Relaxed structures: Pnma IrSi(101) on Fm-3m TiN(100)

3 cells of IrSi(101) on 9 of TiN(100), with [1-1-1] along [011]; the film is strained by +2.8% and −3.5% in the plane and +0.7% along its normal. The learned potential PET-MAD placed the film on the substrate, for up to three pairs of terminations. DFT then relaxed up to 6 Å on each side of the interface, with the rest of the substrate held and the rest of the film rigid, and the same atoms of each slab alone.

The interface (36 Ir, 54 N, 36 Si and 54 Ti atoms), relaxed in r2SCAN+rVV10:
180
Lattice="-8.9787 0 0 -2.9929 -8.9787 0 0 0 38.4" pbc="T T F"
N -8.977 -5.986 7.172
N -5.984 -5.986 7.172
N -2.992 -5.986 7.172
N -8.977 -2.993 7.172
N -5.984 -2.993 7.172
N -2.992 -2.993 7.172
N -8.977 0 7.172
N -5.984 0 7.172
N -2.991 0 7.172
Ti -10.475 -7.485 7.354
Ti -7.482 -7.485 7.354
Ti -4.489 -7.485 7.354
Ti -7.482 -4.492 7.354
Ti -4.489 -4.492 7.354
Ti -1.496 -4.492 7.354
Ti -7.482 -1.499 7.354
Ti -4.489 -1.499 7.354
Ti -1.496 -1.499 7.354
N -10.475 -7.484 9.335
N -7.482 -7.484 9.335
N -4.49 -7.484 9.335
N -7.482 -4.491 9.335
N -4.49 -4.491 9.335
N -1.497 -4.491 9.335
N -7.483 -1.498 9.335
N -4.49 -1.498 9.335
N -1.497 -1.498 9.335
Ti -8.981 -5.988 9.355
Ti -5.988 -5.988 9.355
Ti -2.995 -5.988 9.355
Ti -8.981 -2.995 9.355
Ti -5.988 -2.995 9.355
Ti -2.995 -2.995 9.355
Ti -5.988 -0.002 9.355
Ti -2.995 -0.002 9.355
Ti -0.002 -0.002 9.355
Ti -10.478 -7.482 11.435
Ti -7.485 -7.482 11.435
Ti -4.492 -7.482 11.435
Ti -7.485 -4.49 11.435
Ti -4.492 -4.49 11.435
Ti -1.499 -4.49 11.435
Ti -7.485 -1.497 11.435
Ti -4.492 -1.497 11.435
Ti -1.499 -1.497 11.435
N -8.979 -5.987 11.465
N -5.986 -5.987 11.465
N -2.993 -5.987 11.465
N -8.979 -2.994 11.465
N -5.986 -2.994 11.465
N -2.993 -2.994 11.465
N -5.986 -0.001 11.465
N -2.993 -0.001 11.465
N -0.001 -0.001 11.465
N -10.482 -7.489 13.537
N -7.482 -7.48 13.531
N -7.48 -4.488 13.54
N -1.5 -4.494 13.531
N -7.484 -1.498 13.542
N -4.492 -1.498 13.543
N -1.495 -1.496 13.539
Ti -8.978 -8.97 13.587
N -4.49 -7.482 13.572
Ti -8.983 -5.986 13.577
Ti -5.988 -5.988 13.604
Ti -2.997 -5.992 13.607
N -4.492 -4.493 13.575
Ti -8.983 -3 13.583
Ti -5.977 -2.994 13.59
Ti -2.988 -2.994 13.58
Ti -2.994 -0.003 13.585
Ti -0.008 -0.005 13.557
Ti -10.529 -7.513 15.649
Ti -1.514 -4.496 15.642
Ti -7.477 -7.483 15.65
Ti -4.485 -7.497 15.708
N -8.986 -5.991 15.672
N -5.99 -5.992 15.728
N -2.995 -5.997 15.733
Ti -7.454 -4.466 15.654
Ti -4.488 -4.521 15.73
N -8.982 -2.995 15.682
N -5.982 -2.992 15.734
N -2.982 -2.999 15.711
Ti -7.491 -1.476 15.659
Ti -4.482 -1.541 15.681
Ti -1.465 -1.459 15.668
N -5.986 -0.004 15.69
N -3 -0.011 15.701
N -0.005 0 15.71
N -10.478 -7.522 17.73
N -7.501 -7.471 17.692
Ti -9.03 -5.969 17.724
N -10.453 -4.481 17.721
N -7.507 -4.476 17.747
N -4.53 -1.508 17.707
N -1.451 -1.452 17.706
Ti -8.96 -8.912 17.752
Ti -6.159 -5.976 17.799
Ti -2.857 -6.021 17.803
Ti -8.983 -3.021 17.765
Ti -2.867 -2.966 17.808
N -7.491 -1.494 17.768
Ti -3.065 -0.078 17.777
N -4.45 -4.549 17.905
Ti -6.016 -2.885 17.869
N -4.545 -7.505 18.003
Ti -8.918 -0.096 18.158
Si -4.268 -4.724 19.777
Si -4.917 -7.631 19.856
Si -3.485 -1.763 20.004
Si -7.807 -3.593 20.331
Si -8.687 -6.467 20.356
Ir -7.275 -8.464 20.543
Ir -2.044 -5.645 20.546
Si -6.493 -0.614 20.514
Ir -6.374 -5.73 20.576
Ir -5.58 -2.915 20.617
Ir -1.052 -2.724 20.586
Ir -11.826 -8.701 20.686
Ir -5.049 -7.796 22.323
Ir -9.533 -7.737 22.252
Ir -8.585 -4.911 22.293
Ir -4.131 -4.826 22.339
Ir -7.706 -2.019 22.277
Ir -3.242 -2.004 22.322
Si -2.853 -6.911 22.434
Si -1.886 -4.018 22.407
Si -1.008 -1.026 22.386
Si -7.34 -8.687 22.934
Si -6.356 -5.716 23.01
Si -5.48 -2.71 23.024
Si -6.742 -0.51 23.958
Si -8.642 -6.521 24.076
Si -7.705 -3.543 24.078
Si -4.136 -8.235 24.494
Si -3.196 -5.224 24.508
Si -2.209 -2.239 24.518
Ir -10.913 -7.292 24.715
Ir -9.956 -4.353 24.711
Ir -8.985 -1.374 24.707
Ir -4.514 -1.327 24.722
Ir -6.462 -7.365 24.75
Ir -5.485 -4.342 24.772
Ir -4.111 -6.542 26.419
Ir -3.113 -3.549 26.419
Ir -2.115 -0.556 26.419
Ir -8.619 -6.55 26.459
Ir -7.622 -3.557 26.459
Ir -6.624 -0.564 26.459
Si -7.412 -8.645 26.665
Si -6.415 -5.652 26.665
Si -5.417 -2.659 26.665
Si -10.893 -7.358 27.143
Si -9.896 -4.365 27.143
Si -8.898 -1.372 27.143
Si -4.181 -8.177 28.214
Si -3.183 -5.184 28.214
Si -2.186 -2.191 28.214
Si -7.687 -6.894 28.751
Ir -5.419 -6.035 28.823
Si -6.689 -3.901 28.751
Ir -4.421 -3.042 28.823
Si -5.692 -0.908 28.751
Ir -3.424 -0.05 28.823
Ir -9.973 -5.997 28.894
Ir -8.976 -3.005 28.894
Ir -7.978 -0.012 28.894
Ir -8.629 -8.211 30.488
Ir -7.631 -5.218 30.488
Ir -6.634 -2.225 30.488
Ir -4.185 -8.172 30.619
Ir -3.187 -5.179 30.619
Ir -2.19 -2.186 30.619
Si -10.855 -7.345 30.825
Si -9.857 -4.353 30.825
Si -8.86 -1.36 30.825
Si -5.464 -6.055 31.199
Si -4.466 -3.062 31.199
Si -3.468 -0.069 31.199

The strained slab of Pnma IrSi(101) alone (36 Ir and 36 Si atoms), relaxed in r2SCAN+rVV10:
72
Lattice="-8.9787 0 0 -2.9929 -8.9787 0 0 0 25.6" pbc="T T F"
Si -5.044 -7.853 7.163
Si -4.047 -4.86 7.163
Si -3.049 -1.867 7.163
Si -8.63 -6.566 7.567
Si -7.632 -3.573 7.567
Si -6.635 -0.58 7.567
Ir -7.329 -8.72 7.755
Ir -6.331 -5.728 7.755
Ir -5.333 -2.735 7.755
Ir -2.897 -8.693 7.927
Ir -1.899 -5.7 7.927
Ir -0.902 -2.707 7.927
Ir -9.521 -7.909 9.484
Ir -8.524 -4.916 9.484
Ir -7.526 -1.923 9.484
Ir -5.131 -7.863 9.562
Si -2.858 -7.013 9.634
Ir -4.133 -4.87 9.562
Si -1.86 -4.02 9.634
Ir -3.135 -1.877 9.562
Si -0.862 -1.027 9.634
Si -7.35 -8.726 10.171
Si -6.353 -5.733 10.171
Si -5.355 -2.74 10.171
Si -8.636 -6.543 11.255
Si -7.639 -3.55 11.255
Si -6.641 -0.557 11.255
Si -4.146 -8.247 11.733
Si -3.149 -5.254 11.733
Si -2.151 -2.261 11.733
Ir -10.911 -7.355 11.907
Ir -9.913 -4.362 11.907
Ir -8.916 -1.37 11.907
Ir -6.453 -7.361 11.979
Ir -5.455 -4.368 11.979
Ir -4.457 -1.375 11.979
Ir -4.075 -6.565 13.633
Ir -3.077 -3.572 13.633
Ir -2.08 -0.58 13.633
Ir -8.584 -6.574 13.673
Ir -7.586 -3.581 13.673
Ir -6.588 -0.588 13.673
Si -7.376 -8.668 13.879
Si -6.379 -5.675 13.879
Si -5.381 -2.682 13.879
Si -10.858 -7.381 14.357
Si -9.86 -4.388 14.357
Si -8.862 -1.396 14.357
Si -4.145 -8.2 15.428
Si -3.148 -5.207 15.428
Si -2.15 -2.214 15.428
Si -7.651 -6.917 15.966
Ir -5.383 -6.059 16.037
Si -6.653 -3.924 15.966
Ir -4.386 -3.066 16.037
Si -5.656 -0.931 15.966
Ir -3.388 -0.073 16.037
Ir -9.937 -6.021 16.108
Ir -8.94 -3.028 16.108
Ir -7.942 -0.035 16.108
Ir -8.593 -8.235 17.703
Ir -7.596 -5.242 17.703
Ir -6.598 -2.249 17.703
Ir -4.149 -8.195 17.833
Ir -3.152 -5.202 17.833
Ir -2.154 -2.21 17.833
Si -10.819 -7.369 18.039
Si -9.822 -4.376 18.039
Si -8.824 -1.383 18.039
Si -5.428 -6.079 18.413
Si -4.43 -3.086 18.413
Si -3.433 -0.093 18.413
